Relaxed point defects in NaBeP (P63/mmc)

Each is one defect in a periodic cell, named by the atoms that it adds and removes. Nearby atoms may have rearranged, and its site needn't be the most stable one. Unless it was free, the lattice is the bulk crystal's, which may come from another functional.

One interstitial P atom (Be16Na16P17, charge +1), loosely relaxed in r2SCAN+rVV10:
49
Lattice="9.1867 -3.1824 0 1.8373 9.5471 0 5.512 3.1824 8.6656" pbc="T T T"
Be 2.094 1.178 1.937
P 3.849 2.224 1.951
P 9.155 5.279 2.034
P 3.639 8.513 1.985
Be 5.591 1.081 2.118
Be 7.355 4.239 2.133
Be 10.982 4.231 2.056
Be 3.73 4.3 2.115
Be 9.146 7.386 2.098
P 9.205 -1.156 2.164
Be 9.253 1.056 2.25
P 7.411 2.095 2.184
P 11.05 2.121 2.185
P 5.53 5.357 2.18
Be 5.543 7.465 2.182
P 7.366 8.51 2.183
P 12.169 6.909 3.586
Na 5.519 3.196 4.332
Na 12.811 3.211 4.346
Na 5.637 9.654 4.345
Na 11.152 0.012 4.353
Na 9.12 3.061 4.376
Na 7.19 6.387 4.372
Na 9.172 9.522 4.375
Na 10.088 5.857 4.527
P 9.16 1.045 6.5
P 12.84 1.071 6.498
Be 7.326 2.118 6.526
Be 10.996 2.114 6.511
P 7.31 4.246 6.529
Be 5.473 5.315 6.502
Be 12.803 5.328 6.482
P 5.464 7.443 6.471
Be 7.305 8.495 6.512
Be 10.989 8.469 6.502
Be 14.678 8.494 6.538
P 7.327 10.615 6.509
P 10.98 4.233 6.583
P 9.13 7.422 6.585
P 12.841 7.457 6.575
Be 9.115 5.284 6.731
Na 9.253 3.141 8.619
Na 5.48 3.184 8.583
Na 12.827 3.214 8.623
Na 14.67 6.334 8.63
Na 7.318 6.446 8.638
Na 11.095 6.414 8.632
Na 9.18 9.511 8.608
Na 12.821 9.556 8.637

One interstitial P atom (Be16Na16P17, charge +3), loosely relaxed in r2SCAN+rVV10:
49
Lattice="9.1867 -3.1824 0 1.8373 9.5471 0 5.512 3.1824 8.6656" pbc="T T T"
Be 1.81 1.049 0.65
P 9.217 -1.106 1.924
P 3.568 2.07 1.925
P 3.649 8.538 1.894
Be 5.468 0.997 2.175
Be 9.17 1.099 2.188
P 7.275 2.085 2.208
P 10.987 2.152 2.249
Be 3.591 4.249 2.181
Be 7.304 4.222 2.233
Be 10.961 4.264 2.206
P 5.44 5.271 2.21
Be 5.531 7.401 2.179
Be 9.17 7.368 2.205
P 7.354 8.449 2.245
P 9.137 5.278 2.296
P 12.826 7.395 2.846
Na 12.864 3.134 4.418
Na 5.488 3.172 4.426
Na 9.164 3.16 4.427
Na 7.317 6.371 4.427
Na 9.14 9.589 4.423
Na 10.975 0.111 4.505
Na 10.855 6.278 4.546
Na 5.587 9.454 4.506
P 9.156 1.048 6.523
P 12.842 1.047 6.499
Be 11.011 2.107 6.497
P 10.995 4.23 6.529
Be 12.828 5.298 6.508
P 5.486 7.417 6.538
P 9.15 7.415 6.532
P 12.826 7.419 6.523
Be 7.323 8.496 6.505
Be 10.991 8.471 6.504
Be 14.649 8.461 6.477
P 7.325 10.612 6.508
Be 7.324 2.098 6.693
Be 5.47 5.301 6.692
Be 9.168 5.298 6.722
P 7.322 4.233 7.122
Na 9.514 2.95 8.603
Na 12.788 3.22 8.627
Na 11.091 6.41 8.633
Na 7.308 6.774 8.61
Na 16.134 9.322 8.605
Na 9.18 9.47 8.621
Na 14.614 6.37 8.664
Na 12.82 9.487 8.659

One interstitial P atom (Be16Na16P17, charge -1), loosely relaxed in r2SCAN+rVV10:
49
Lattice="9.1867 -3.1824 0 1.8373 9.5471 0 5.512 3.1824 8.6656" pbc="T T T"
Na 3.586 0.035 0.039
Na 9.172 3.088 0.039
Na 5.518 3.214 0.012
Na 3.704 6.353 0.008
Na 7.399 6.391 0.047
P 9.17 -1.062 1.094
Be 9.182 0.884 2.171
Be 1.683 1.142 2.17
Be 5.468 1.084 2.172
P 3.639 2.143 2.162
P 7.33 2.102 2.18
P 11.027 2.077 2.158
Be 7.378 4.238 2.176
Be 11.023 4.19 2.16
Be 3.696 4.253 2.163
P 5.526 5.311 2.169
P 9.207 5.299 2.166
Be 5.523 7.452 2.163
Be 9.317 7.5 2.164
P 3.648 8.475 2.156
P 7.354 8.505 2.175
P 9.184 -1.077 3.244
Na 9.173 3.089 4.289
Na 5.518 3.205 4.326
Na 3.707 6.36 4.321
Na 7.399 6.395 4.296
Na 5.43 9.576 4.292
Na 11.239 0.119 4.417
Na 11.028 6.101 4.401
Na 8.967 9.666 4.411
P 7.349 4.232 6.446
P 5.511 7.429 6.448
Be 11.025 8.484 6.449
P 12.86 1.061 6.508
Be 7.354 2.122 6.499
Be 11.01 2.112 6.519
P 11.017 4.237 6.498
Be 5.514 5.303 6.549
Be 9.174 5.294 6.479
Be 12.865 5.305 6.499
P 9.186 7.421 6.495
Be 7.335 8.475 6.48
Be 14.682 8.477 6.522
P 7.334 10.598 6.502
P 9.179 1.062 6.552
P 12.865 7.421 6.552
Na 12.634 3.312 8.591
Na 7.544 6.477 8.567
Na 7.346 12.476 8.589

One interstitial P atom (Be16Na16P17, charge -3), relaxed in r2SCAN+rVV10:
49
Lattice="9.1867 -3.1824 0 1.8373 9.5471 0 5.512 3.1824 8.6656" pbc="T T T"
Na 5.464 3.158 0.046
Na 3.973 -0.167 0.082
Na 9.097 3.223 0.102
Na 1.845 3.511 0.092
Na 10.756 6.205 0.113
Na 7.327 6.27 0.091
Be 1.843 1.055 1.615
P 9.182 -1.054 2.233
Be 9.16 1.045 2.207
Be 5.533 1.078 2.19
P 3.684 2.127 2.195
P 7.353 2.115 2.184
P 11.029 2.128 2.211
Be 3.697 4.256 2.186
Be 11.045 4.261 2.238
P 5.503 5.311 2.172
P 9.193 5.311 2.228
Be 5.48 7.41 2.209
Be 9.212 7.436 2.23
P 3.674 8.481 2.248
P 7.351 8.488 2.208
Be 7.343 4.252 2.804
Na 10.999 -0.104 4.319
Na 5.233 3.032 4.312
Na 9.469 3.022 4.329
Na 7.354 6.718 4.335
Na 5.414 9.578 4.331
Na 7.361 0.13 4.42
Na 3.798 6.312 4.424
Na 10.976 6.336 4.388
P 7.351 4.265 5.135
P 9.2 1.085 6.516
Be 11.087 2.069 6.529
Be 7.346 2.506 6.532
P 11.001 4.204 6.534
Be 5.841 5.114 6.55
Be 8.871 5.124 6.544
P 12.818 7.401 6.547
Be 10.968 8.494 6.531
Be 14.656 8.464 6.544
P 7.342 10.682 6.53
P 12.919 1.019 6.556
Be 12.839 5.252 6.561
P 5.541 7.43 6.57
P 9.141 7.427 6.554
Be 7.338 8.571 6.555
P 7.362 4.238 7.947
Na 12.977 3.121 8.664
Na 9.199 9.683 8.662

One interstitial P atom (Be16Na16P17, charge +2, atomic moments summing to 0.4 μB), relaxed in r2SCAN+rVV10:
49
Lattice="9.1867 -3.1824 0 1.8373 9.5471 0 5.512 3.1824 8.6656" pbc="T T T"
Na 9.101 3.177 0.011
Na 7.3 6.315 0.005
Be 1.927 1.103 0.834
P 3.658 2.115 1.814
P 3.638 8.501 1.865
P 9.182 -1.112 1.954
Be 5.493 1.055 2.113
Be 3.654 4.231 2.117
Be 9.204 1.078 2.211
P 7.327 2.095 2.237
P 11.018 2.129 2.228
Be 7.33 4.232 2.236
Be 10.973 4.235 2.158
P 5.476 5.3 2.237
Be 5.53 7.428 2.178
Be 9.147 7.385 2.178
P 7.348 8.482 2.219
P 9.153 5.283 2.268
P 12.53 7.195 3.014
Na 11.042 0.054 4.422
Na 9.176 3.149 4.41
Na 12.864 3.143 4.387
Na 5.456 3.154 4.375
Na 7.294 6.382 4.408
Na 5.589 9.546 4.426
Na 9.147 9.58 4.392
Na 10.684 6.191 4.611
P 9.156 1.05 6.503
P 12.85 1.052 6.497
Be 11.014 2.099 6.487
P 10.987 4.222 6.539
Be 12.817 5.305 6.495
P 5.477 7.428 6.513
P 9.135 7.422 6.541
Be 7.311 8.506 6.497
Be 10.988 8.474 6.498
Be 14.645 8.469 6.506
P 7.32 10.621 6.509
P 12.823 7.426 6.556
Be 7.324 2.115 6.698
Be 5.485 5.303 6.688
Be 9.148 5.293 6.776
P 7.318 4.235 7.178
Na 9.509 2.958 8.611
Na 12.803 3.223 8.634
Na 7.305 6.756 8.622
Na 16.194 9.368 8.622
Na 9.184 9.469 8.625
Na 11.106 6.418 8.656

One interstitial P atom (Be16Na16P17, charge -2, atomic moments summing to 0.3 μB), loosely relaxed in r2SCAN+rVV10:
49
Lattice="9.1867 -3.1824 0 1.8373 9.5471 0 5.512 3.1824 8.6656" pbc="T T T"
Na 7.438 -0.049 0.008
Na 5.466 3.159 0.019
Na 7.342 6.314 0.047
Na 3.677 6.468 0.003
Na 3.907 -0.13 0.117
Na 9.128 3.2 0.053
Na 1.837 3.437 0.121
Na 10.817 6.241 0.132
Be 1.838 1.061 2.025
Be 5.529 1.076 2.19
Be 9.176 1.054 2.212
P 3.681 2.125 2.206
P 7.353 2.115 2.16
P 11.032 2.131 2.209
Be 3.69 4.256 2.188
Be 11.043 4.256 2.232
P 5.503 5.31 2.157
P 9.19 5.306 2.212
Be 5.5 7.42 2.21
Be 9.205 7.432 2.231
P 7.354 8.491 2.209
P 9.178 -1.054 2.264
P 3.677 8.481 2.263
Be 7.346 4.248 2.396
Na 5.301 3.071 4.286
Na 9.407 3.055 4.299
Na 7.344 6.634 4.301
Na 11.02 -0.049 4.367
Na 7.35 0.09 4.417
Na 3.758 6.321 4.425
Na 10.977 6.334 4.402
Na 5.469 9.572 4.369
P 7.353 4.261 5.404
P 9.192 1.078 6.529
Be 11.062 2.085 6.534
Be 7.345 2.333 6.536
P 11.005 4.209 6.535
Be 5.692 5.2 6.548
Be 9.011 5.206 6.544
Be 12.837 5.264 6.549
P 12.828 7.405 6.542
Be 10.981 8.489 6.537
Be 14.666 8.47 6.543
P 7.338 10.657 6.532
P 12.899 1.03 6.556
P 5.529 7.427 6.557
P 9.15 7.432 6.555
Be 7.336 8.539 6.555
P 7.364 4.239 7.682

P in place of one Na atom (Be16Na15P17, charge +2), relaxed in r2SCAN+rVV10:
48
Lattice="9.1867 -3.1824 0 1.8373 9.5471 0 5.512 3.1824 8.6656" pbc="T T T"
Na 5.558 3.212 0.005
Na 1.892 3.347 0.005
P 0.59 0.304 0.245
P 3.609 8.546 1.845
P 9.2 -1.142 1.915
Be 9.205 1.09 2.031
Be 5.556 7.427 1.99
Be 1.909 1.114 2.148
P 11.03 2.126 2.146
Be 10.949 4.242 2.083
Be 9.151 7.364 2.096
P 7.356 8.492 2.139
Be 5.525 1.066 2.16
P 3.707 2.142 2.187
P 7.355 2.099 2.17
Be 7.334 4.237 2.223
Be 3.68 4.255 2.155
P 5.49 5.325 2.156
P 9.146 5.279 2.257
Na 11.042 0.007 4.339
Na 9.22 3.106 4.309
Na 7.294 6.433 4.309
Na 5.527 9.566 4.34
Na 7.293 0.038 4.361
Na 12.853 3.115 4.369
Na 5.458 3.166 4.368
Na 10.943 6.318 4.356
P 12.84 7.415 6.438
Be 10.994 8.46 6.447
P 9.152 1.044 6.469
P 12.818 1.054 6.464
Be 10.991 2.1 6.478
P 10.972 4.231 6.49
Be 12.819 5.298 6.47
P 5.476 7.416 6.501
P 9.142 7.396 6.469
Be 7.311 8.479 6.481
Be 14.681 8.488 6.507
P 7.319 10.594 6.478
Be 7.305 2.043 6.596
Be 5.412 5.308 6.61
Be 9.171 5.299 6.687
P 7.248 4.185 7.03
Na 12.791 3.199 8.612
Na 14.665 6.423 8.62
Na 9.172 9.47 8.594
Na 12.916 9.491 8.608
Na 9.366 3.167 8.662

P in place of one Na atom (Be16Na15P17, charge -2), relaxed in r2SCAN+rVV10:
48
Lattice="9.1867 -3.1824 0 1.8373 9.5471 0 5.512 3.1824 8.6656" pbc="T T T"
Na 3.767 -0.063 0.043
Na 7.417 -0.148 0.032
Na 5.482 3.171 0.028
Na 9.211 3.243 0.024
Na 1.823 3.291 0.049
Na 7.405 6.349 0.012
Na 3.573 6.502 0.024
Be 1.77 1.024 1.775
P 3.659 2.112 2.123
Be 9.162 1.044 2.197
Be 5.494 1.06 2.159
P 7.336 2.116 2.173
P 11.008 2.127 2.161
Be 3.663 4.233 2.153
Be 7.338 4.24 2.223
Be 11.019 4.263 2.206
P 5.493 5.29 2.168
Be 5.483 7.412 2.19
Be 9.196 7.413 2.202
P 7.334 8.469 2.158
P 9.153 -1.043 2.315
P 9.16 5.294 2.255
P 3.662 8.45 2.32
Na 11.001 -0.068 4.302
Na 5.411 3.13 4.298
Na 9.231 3.083 4.309
Na 11.054 6.387 4.333
Na 7.269 6.458 4.316
Na 5.435 9.563 4.306
Na 7.32 0.045 4.388
Na 12.873 3.138 4.39
P 7.373 4.265 6.014
P 12.763 1.013 6.374
Be 9.186 5.309 6.415
P 7.255 10.553 6.364
Be 10.967 2.076 6.491
P 10.997 4.218 6.538
P 9.144 7.418 6.549
Be 7.275 8.465 6.501
Be 14.642 8.455 6.494
P 9.109 1.062 6.594
Be 12.834 5.261 6.583
P 5.475 7.366 6.626
P 12.808 7.399 6.558
Be 10.967 8.488 6.566
Be 7.203 2.198 6.674
Be 5.502 5.133 6.688
P 6.685 3.839 8.102

P in place of one Na atom (Be16Na15P17, charge -4), relaxed in r2SCAN+rVV10:
48
Lattice="9.1867 -3.1824 0 1.8373 9.5471 0 5.512 3.1824 8.6656" pbc="T T T"
Na 7.388 0.24 0.085
Na 5.44 3.204 0.088
Na 7.144 6.217 0.102
Na 3.639 6.329 0.054
Be 9.283 7.347 1.591
Be 1.85 1.049 2.134
P 3.689 2.092 2.146
P 11.036 2.119 2.146
P 9.213 -1.06 2.229
Be 5.499 1.014 2.168
Be 9.232 1.057 2.181
P 7.37 2.104 2.171
Be 7.385 4.24 2.23
Be 11.017 4.235 2.164
P 5.532 5.295 2.197
Be 5.544 7.427 2.21
P 3.684 8.478 2.186
P 7.379 8.459 2.184
P 9.195 5.261 2.291
Be 3.686 4.231 2.785
Na 10.781 -0.173 4.317
Na 5.833 2.985 4.306
Na 12.885 3.503 4.326
Na 10.974 6.367 4.319
Na 9.186 9.417 4.296
Na 9.349 3.103 4.424
Na 7.333 6.295 4.365
Na 5.536 9.644 4.38
P 3.723 4.223 5.132
P 7.406 10.579 6.434
Be 7.427 2.056 6.549
P 7.378 4.177 6.475
Be 5.264 5.053 6.549
Be 9.207 5.209 6.532
P 5.505 7.388 6.539
P 9.185 7.363 6.533
P 12.892 7.464 6.529
Be 11.018 8.435 6.548
Be 7.333 8.459 6.49
Be 14.783 8.826 6.533
P 9.285 0.991 6.574
Be 11.451 1.858 6.596
P 11.104 4.199 6.589
Be 12.89 5.349 6.562
P 13.055 0.93 7.985
Na 14.78 6.559 8.632
Na 9.234 3.11 8.662
Na 7.275 6.25 8.664

P in place of one Na atom (Be16Na15P17, charge +1, atomic moments summing to 0.4 μB), loosely relaxed in r2SCAN+rVV10:
48
Lattice="9.1867 -3.1824 0 1.8373 9.5471 0 5.512 3.1824 8.6656" pbc="T T T"
Na 1.859 3.291 0.018
P 0.784 0.37 0.264
P 3.62 8.517 1.93
Be 5.535 7.431 2.023
Be 1.87 1.143 2.064
Be 5.516 1.07 2.149
Be 9.175 1.098 2.133
P 11.012 2.138 2.136
Be 3.668 4.264 2.147
Be 10.952 4.253 2.095
Be 9.165 7.393 2.144
P 7.342 8.49 2.127
P 9.157 -1.055 2.181
P 7.336 2.127 2.171
P 3.701 2.152 2.15
Be 7.331 4.253 2.215
P 5.485 5.326 2.157
P 9.142 5.295 2.259
Na 11.02 -0.01 4.317
Na 9.194 3.14 4.337
Na 12.834 3.118 4.346
Na 5.461 3.153 4.343
Na 10.976 6.348 4.333
Na 7.299 6.418 4.319
Na 5.498 9.567 4.301
Na 9.131 9.564 4.347
P 12.813 1.038 6.43
P 7.307 10.562 6.424
P 9.15 1.038 6.483
Be 10.992 2.094 6.47
P 10.994 4.225 6.487
Be 12.833 5.284 6.483
P 5.48 7.389 6.503
P 9.149 7.389 6.475
P 12.841 7.404 6.461
Be 7.309 8.458 6.469
Be 10.997 8.456 6.458
Be 14.685 8.472 6.492
Be 7.289 2.032 6.567
Be 5.423 5.27 6.584
Be 9.176 5.287 6.621
P 7.294 4.173 6.857
Na 12.833 3.156 8.645
Na 14.687 6.416 8.634
Na 9.153 9.49 8.6
Na 12.928 9.508 8.623
Na 9.338 3.176 8.651
Na 11.05 6.388 8.663

P in place of one Na atom (Be16Na15P17, charge -1, atomic moments summing to 0.4 μB), relaxed in r2SCAN+rVV10:
48
Lattice="9.1867 -3.1824 0 1.8373 9.5471 0 5.512 3.1824 8.6656" pbc="T T T"
Na 7.385 -0.104 0.048
Na 3.78 -0.031 0.036
Na 5.492 3.173 0.026
Na 9.205 3.243 0.026
Na 1.838 3.29 0.048
Na 7.411 6.348 0.018
Na 3.602 6.44 0.036
Be 1.774 1.043 1.781
P 3.656 2.125 2.106
P 11.004 2.124 2.147
Be 3.667 4.24 2.149
Be 5.488 1.066 2.16
Be 9.158 1.055 2.191
P 7.328 2.121 2.181
Be 7.341 4.242 2.213
Be 11.007 4.256 2.182
P 5.499 5.296 2.174
Be 5.489 7.417 2.177
Be 9.191 7.42 2.195
P 7.333 8.475 2.158
P 9.147 -1.036 2.297
P 9.159 5.3 2.26
P 3.658 8.453 2.266
Na 10.996 -0.075 4.286
Na 5.449 3.15 4.302
Na 9.212 3.099 4.307
Na 7.294 6.426 4.315
Na 11.048 6.385 4.305
Na 5.424 9.571 4.282
Na 7.323 0.032 4.366
Na 12.852 3.14 4.353
P 7.39 4.249 6.261
P 12.77 1.012 6.374
P 7.258 10.548 6.372
Be 10.971 2.085 6.487
P 11.009 4.218 6.521
Be 9.227 5.328 6.457
P 9.156 7.421 6.527
P 12.814 7.396 6.537
Be 7.29 8.455 6.492
Be 10.981 8.487 6.543
Be 14.644 8.453 6.49
P 9.115 1.068 6.581
Be 7.209 2.119 6.647
Be 12.84 5.265 6.553
P 5.483 7.359 6.602
Be 5.445 5.174 6.659
P 6.577 3.783 8.26

P in place of one Be atom (Be15Na16P17, charge +3), loosely relaxed in r2SCAN+rVV10:
48
Lattice="9.1867 -3.1824 0 1.8373 9.5471 0 5.512 3.1824 8.6656" pbc="T T T"
Na 7.365 -0.007 0.068
Na 3.656 0.054 0.096
Na 1.784 3.144 0.101
Na 5.524 3.102 0.123
Na 9.223 3.145 0.09
Na 3.616 6.417 0.127
Na 7.42 6.406 0.126
Na 11.031 6.378 0.073
Be 3.678 4.24 2.139
Be 7.348 4.238 2.144
P 5.508 5.296 2.093
Be 5.506 7.426 2.136
P 9.178 -1.065 2.233
Be 1.834 1.052 2.195
Be 5.509 1.059 2.164
Be 9.183 1.057 2.184
P 3.667 2.114 2.177
P 7.348 2.119 2.165
P 11.024 2.116 2.162
Be 11.026 4.241 2.165
P 9.185 5.301 2.164
Be 9.186 7.425 2.189
P 3.673 8.482 2.167
P 7.342 8.483 2.153
Na 7.279 0.043 4.205
Na 11.084 0.034 4.204
Na 9.181 3.229 4.232
Na 7.284 6.328 4.226
Na 11.029 6.282 4.203
Na 5.552 9.509 4.233
Na 5.508 3.202 4.26
Na 3.699 6.348 4.256
P 9.177 1.077 6.51
P 12.88 1.067 6.499
Be 7.27 2.149 6.502
Be 11.092 2.1 6.5
P 11.033 4.208 6.492
P 7.391 4.268 6.499
Be 9.247 5.248 6.489
Be 12.85 5.215 6.489
Be 5.525 5.31 6.499
P 5.562 7.447 6.494
P 9.197 7.426 6.497
P 12.867 7.403 6.482
P 11.03 8.491 6.498
Be 14.712 8.549 6.495
Be 7.338 8.564 6.506
P 7.324 10.632 6.502

P in place of one Be atom (Be15Na16P17, charge +2, atomic moments summing to 0.4 μB), loosely relaxed in r2SCAN+rVV10:
48
Lattice="9.1867 -3.1824 0 1.8373 9.5471 0 5.512 3.1824 8.6656" pbc="T T T"
Na 3.665 0.036 0.071
Na 7.363 -0.009 0.051
Na 5.515 3.118 0.112
Na 1.815 3.169 0.069
Na 9.214 3.156 0.067
Na 3.623 6.399 0.115
Na 7.413 6.399 0.12
Na 11.031 6.38 0.053
P 5.509 5.3 2.132
Be 5.508 7.424 2.15
P 9.185 -1.066 2.198
Be 1.839 1.06 2.177
Be 5.513 1.058 2.163
Be 9.184 1.056 2.175
P 3.673 2.121 2.165
P 7.346 2.12 2.161
P 11.018 2.116 2.165
Be 3.673 4.243 2.154
Be 7.351 4.241 2.152
Be 11.026 4.24 2.164
P 9.189 5.301 2.159
Be 9.188 7.427 2.18
P 3.672 8.486 2.162
P 7.344 8.483 2.157
Na 7.322 0.014 4.234
Na 11.052 0.013 4.24
Na 9.184 3.221 4.235
Na 7.305 6.339 4.242
Na 11.03 6.33 4.232
Na 5.545 9.522 4.233
Na 5.506 3.188 4.275
Na 3.681 6.352 4.276
P 9.175 1.096 6.443
P 9.167 7.421 6.433
P 12.903 7.396 6.42
P 12.879 1.069 6.51
Be 7.284 2.139 6.495
Be 11.073 2.097 6.503
P 11.024 4.208 6.505
P 7.388 4.262 6.482
Be 12.839 5.238 6.49
Be 5.526 5.307 6.494
Be 9.235 5.269 6.489
P 5.538 7.441 6.484
Be 7.332 8.54 6.494
Be 14.714 8.538 6.5
P 7.329 10.619 6.503
P 11.036 8.477 6.721

Na in place of one P atom (Be16Na17P15, charge +2), loosely relaxed in r2SCAN+rVV10:
48
Lattice="9.1867 -3.1824 0 1.8373 9.5471 0 5.512 3.1824 8.6656" pbc="T T T"
Na 9.141 -1.067 1.033
Be 5.498 1.071 2.201
P 7.33 2.121 2.162
P 11.06 2.121 2.196
P 3.69 2.153 2.182
Be 7.326 4.242 2.164
Be 11.029 4.227 2.224
Be 3.713 4.265 2.22
P 5.523 5.308 2.182
P 9.191 5.264 2.188
Be 5.501 7.403 2.171
P 3.668 8.47 2.194
P 7.319 8.507 2.169
Be 2.094 0.923 2.267
Be 9.196 1.365 2.282
Be 8.891 7.253 2.279
Na 11.012 6.369 4.346
Na 9.183 9.544 4.341
Na 11.027 0.001 4.358
Na 5.534 3.215 4.418
Na 9.165 3.241 4.428
Na 3.734 6.361 4.413
Na 5.548 9.503 4.422
Na 7.253 6.301 4.453
P 11.019 4.26 6.441
P 9.207 7.437 6.433
Be 11.038 8.495 6.435
P 7.359 10.594 6.445
P 9.195 1.067 6.459
Be 7.363 2.113 6.484
Be 11.023 2.122 6.48
Be 9.191 5.314 6.493
Be 12.862 5.322 6.482
P 12.873 7.433 6.466
Be 7.359 8.484 6.489
Be 14.697 8.485 6.488
P 12.871 1.068 6.592
P 7.349 4.245 6.616
Be 5.512 5.303 6.607
P 5.517 7.424 6.61
Na 12.564 3.362 8.525
Na 7.365 12.375 8.547
Na 9.185 3.149 8.608
Na 11.024 6.411 8.605
Na 14.677 6.378 8.612
Na 7.637 6.537 8.551
Na 9.228 9.529 8.611
Na 12.817 9.52 8.6

Na in place of one P atom (Be16Na17P15, charge +4), relaxed in r2SCAN+rVV10:
48
Lattice="9.1867 -3.1824 0 1.8373 9.5471 0 5.512 3.1824 8.6656" pbc="T T T"
Na 9.232 -1.027 1.774
P 3.667 2.214 2.146
Be 5.534 7.412 2.149
P 7.302 8.579 2.136
Be 2.469 0.674 2.184
Be 5.446 1.107 2.165
Be 9.167 1.804 2.2
P 7.245 2.142 2.15
P 11.1 2.069 2.16
Be 11.032 4.163 2.188
Be 3.755 4.29 2.179
Be 7.35 4.268 2.165
P 9.244 5.217 2.17
P 5.545 5.322 2.168
Be 8.513 7.037 2.2
P 3.641 8.385 2.164
Na 11.031 6.214 4.427
Na 9.051 9.63 4.423
Na 11.176 0.085 4.456
Na 5.525 3.249 4.466
Na 12.93 3.162 4.468
Na 9.149 3.268 4.541
Na 5.569 9.471 4.528
Na 7.206 6.28 4.575
Be 11.022 8.485 6.336
P 9.186 1.058 6.365
P 9.196 7.429 6.362
P 12.862 7.428 6.367
Be 7.348 2.115 6.488
Be 11.025 2.119 6.469
P 11.021 4.248 6.465
Be 9.187 5.309 6.5
Be 12.859 5.307 6.487
Be 7.355 8.485 6.498
Be 14.697 8.487 6.471
P 7.35 10.603 6.465
P 12.867 1.064 6.61
P 7.342 4.241 6.655
Be 5.504 5.299 6.678
P 5.513 7.421 6.652
Na 12.761 9.49 8.433
Na 9.226 3.113 8.457
Na 12.631 3.311 8.512
Na 11.043 6.441 8.522
Na 14.663 6.433 8.467
Na 7.607 6.516 8.49
Na 9.257 9.526 8.526
Na 7.342 12.461 8.52

Na in place of one P atom (Be16Na17P15, charge +1, atomic moments summing to 0.3 μB), relaxed in r2SCAN+rVV10:
48
Lattice="9.1867 -3.1824 0 1.8373 9.5471 0 5.512 3.1824 8.6656" pbc="T T T"
Na 9.061 -0.858 1.303
Be 2.009 0.93 2.039
P 7.321 2.114 2.117
Be 7.332 4.224 2.141
Be 5.492 1.067 2.208
P 3.682 2.129 2.176
P 11.06 2.101 2.182
Be 3.711 4.239 2.2
Be 11.053 4.204 2.197
P 9.199 5.233 2.197
P 5.529 5.291 2.177
Be 5.511 7.387 2.195
P 3.689 8.442 2.226
P 7.334 8.494 2.16
Be 8.924 7.235 2.274
Be 9.182 1.364 2.487
Na 7.354 0.002 4.337
Na 11.031 -0.006 4.343
Na 11.05 6.386 4.306
Na 5.522 3.189 4.38
Na 9.18 3.254 4.429
Na 3.71 6.328 4.387
Na 7.272 6.316 4.413
Na 5.506 9.544 4.36
P 11.023 4.259 6.427
P 9.205 7.44 6.437
P 9.197 1.067 6.514
Be 7.362 2.116 6.477
Be 11.021 2.12 6.487
P 7.364 4.242 6.505
Be 9.196 5.316 6.451
Be 12.867 5.318 6.473
P 12.877 7.434 6.484
Be 7.354 8.484 6.489
Be 11.04 8.496 6.459
Be 14.705 8.485 6.504
P 7.36 10.598 6.465
P 12.869 1.065 6.572
Be 5.52 5.292 6.597
P 5.517 7.416 6.582
Na 12.551 3.349 8.519
Na 9.164 3.173 8.603
Na 11.026 6.407 8.613
Na 7.618 6.455 8.558
Na 9.217 9.548 8.638
Na 12.852 9.536 8.635
Na 7.396 12.493 8.6
Na 14.705 6.325 8.651

Be in place of one P atom (Be17Na16P15, charge +3), loosely relaxed in r2SCAN+rVV10:
48
Lattice="9.1867 -3.1824 0 1.8373 9.5471 0 5.512 3.1824 8.6656" pbc="T T T"
P 3.648 2.178 2.15
Be 9.22 -1.058 2.16
Be 2.088 0.892 2.168
Be 5.464 1.07 2.15
Be 9.165 1.349 2.16
P 7.293 2.126 2.15
P 11.058 2.066 2.18
Be 11.007 4.192 2.182
Be 3.721 4.27 2.166
Be 7.327 4.266 2.164
P 5.528 5.313 2.166
P 9.222 5.275 2.169
Be 8.948 7.288 2.166
Be 5.52 7.394 2.169
P 3.648 8.434 2.184
P 7.341 8.53 2.162
Na 11.127 0.055 4.44
Na 5.516 3.218 4.435
Na 9.17 3.202 4.439
Na 12.899 3.159 4.44
Na 7.297 6.332 4.446
Na 11.02 6.255 4.428
Na 5.535 9.527 4.44
Na 9.087 9.595 4.422
P 9.192 1.058 6.433
P 9.192 7.42 6.434
P 12.863 7.429 6.43
Be 11.022 8.485 6.417
Be 7.355 2.12 6.496
Be 11.027 2.124 6.497
P 11.032 4.248 6.498
Be 9.188 5.3 6.499
Be 12.872 5.306 6.497
Be 7.353 8.489 6.5
Be 14.7 8.481 6.493
P 7.356 10.611 6.496
P 12.862 1.06 6.561
P 7.346 4.243 6.566
Be 5.509 5.302 6.583
P 5.524 7.425 6.566
Na 9.202 3.158 8.556
Na 12.776 3.235 8.565
Na 7.464 6.431 8.552
Na 11.037 6.412 8.562
Na 14.694 6.395 8.557
Na 9.219 9.539 8.564
Na 12.823 9.522 8.554
Na 7.349 12.605 8.568

Be in place of one P atom (Be17Na16P15, charge -3), relaxed in r2SCAN+rVV10:
48
Lattice="9.1867 -3.1824 0 1.8373 9.5471 0 5.512 3.1824 8.6656" pbc="T T T"
Na 3.667 0.025 0.046
Na 9.194 3.139 0.033
Na 5.5 3.167 0.028
Na 3.655 6.359 0.039
Na 7.401 6.397 0.04
Na 9.204 -3.114 0.083
Na 7.414 -0.022 0.074
Na 1.8 3.152 0.085
Be 9.234 -1.024 2.006
Be 1.821 1.055 2.114
Be 9.178 1.051 2.099
P 7.363 2.165 2.074
P 5.524 5.308 2.144
Be 9.238 7.438 2.135
P 3.723 8.483 2.093
Be 5.549 1.071 2.197
Be 3.682 4.247 2.209
Be 7.35 4.246 2.168
Be 11.057 4.267 2.182
P 9.186 5.293 2.24
Be 5.516 7.421 2.2
P 3.718 2.118 2.288
P 11.042 2.163 2.257
P 7.349 8.48 2.254
Na 10.917 -0.053 4.23
Na 7.433 -0.038 4.228
Na 11.037 6.448 4.229
Na 9.185 3.147 4.284
Na 5.527 3.18 4.321
Na 3.675 6.378 4.321
Na 7.371 6.366 4.306
Na 5.486 9.554 4.297
P 12.84 1.043 6.448
P 7.344 4.233 6.448
P 5.488 7.416 6.432
P 9.18 1.059 6.547
Be 7.332 2.109 6.503
Be 11.004 2.105 6.495
P 11.011 4.232 6.5
Be 5.485 5.288 6.54
Be 9.169 5.29 6.478
Be 12.84 5.292 6.496
P 9.165 7.418 6.549
P 12.848 7.414 6.549
Be 7.324 8.468 6.494
Be 11.002 8.47 6.473
Be 14.674 8.474 6.493
P 7.335 10.595 6.507
